Relaxed surfaces of ReMo2Si6 (I4/mmm)

Miller indices refer to the conventional cell with roughly a = 3.2 Å, c = 23.4 Å. A slab's termination, or an adsorbate's site, needn't be the most stable one. Unless it was free, the lattice is the bulk crystal's, which may come from another functional.

A (001) slab (4 Mo, 2 Re and 12 Si atoms), relaxed in RPBE with the first 8 atoms held:
18
Lattice="4.556 0 0 0 4.556 0 0 0 26.4116" pbc="T T F"
Si 2.278 0 11.251
Si 0 2.278 11.251
Mo 0 0 12.526
Mo 2.278 2.278 12.526
Si 2.278 0 13.864
Si 0 2.278 13.864
Si 0 0 15.185
Si 2.278 2.278 15.185
Si 4.555 4.555 7.538
Re 2.277 0 8.741
Re 4.555 2.278 8.744
Si 2.277 2.277 9.782
Si 4.555 4.555 9.969
Mo 0.007 2.284 16.431
Mo 2.269 4.546 16.534
Si 4.488 0.151 17.784
Si 2.43 2.214 17.784
Si 0.61 2.887 19.084

A (001) slab with O added as an adsorbate (8 Mo, 1 O, 4 Re and 24 Si atoms), relaxed in RPBE with the first 26 atoms held:
37
Lattice="4.556 4.556 0 -4.556 4.556 0 0 0 26.4116" pbc="T T F"
Si -0.001 4.555 6.288
Si 4.555 4.555 6.288
Re -0.001 2.278 7.494
Re -2.279 4.556 7.491
Re 2.277 4.556 7.491
Re -0.001 6.834 7.494
Si 2.277 2.277 8.532
Si 2.277 6.833 8.532
Si -0.001 4.555 8.719
Si 4.555 4.555 8.719
Si 0 2.278 10.001
Si -2.278 4.556 10.001
Si 2.278 4.556 10.001
Si 0 6.834 10.001
Mo 0 0 11.276
Mo -2.278 2.278 11.276
Mo 2.278 2.278 11.276
Mo 0 4.556 11.276
Si 0 2.278 12.614
Si -2.278 4.556 12.614
Si 2.278 4.556 12.614
Si 0 6.834 12.614
Si 0 0 13.935
Si -2.278 2.278 13.935
Si 2.278 2.278 13.935
Si 0 4.556 13.935
Mo -0.013 2.222 15.247
Mo -2.254 4.563 15.223
Mo 0.019 6.868 15.162
Mo 2.246 4.554 15.276
Si -2.114 6.737 16.5
Si -2.202 2.317 16.555
Si -0.166 4.837 16.634
Si -0.012 9.098 16.552
Si 0.71 3 17.765
Si 0.52 6.956 18.068
O 0.081 8.631 18.176

A (001) slab (8 Mo, 4 Re and 24 Si atoms), relaxed in RPBE with the first 26 atoms held:
36
Lattice="4.556 4.556 0 -4.556 4.556 0 0 0 26.4116" pbc="T T F"
Si -0.001 4.555 6.288
Si 4.555 4.555 6.288
Re -0.001 2.278 7.494
Re -2.279 4.556 7.491
Re 2.277 4.556 7.491
Re -0.001 6.834 7.494
Si 2.277 2.277 8.532
Si 2.277 6.833 8.532
Si -0.001 4.555 8.719
Si 4.555 4.555 8.719
Si 0 2.278 10.001
Si -2.278 4.556 10.001
Si 2.278 4.556 10.001
Si 0 6.834 10.001
Mo 0 0 11.276
Mo -2.278 2.278 11.276
Mo 2.278 2.278 11.276
Mo 0 4.556 11.276
Si 0 2.278 12.614
Si -2.278 4.556 12.614
Si 2.278 4.556 12.614
Si 0 6.834 12.614
Si 0 0 13.935
Si -2.278 2.278 13.935
Si 2.278 2.278 13.935
Si 0 4.556 13.935
Mo 0.007 2.284 15.18
Mo 0.007 6.841 15.18
Mo -2.287 4.546 15.287
Mo 2.269 4.547 15.286
Si -0.069 0.156 16.531
Si -2.122 2.211 16.53
Si -0.068 4.712 16.53
Si -2.122 6.768 16.529
Si 0.625 2.902 17.827
Si 0.624 7.458 17.827
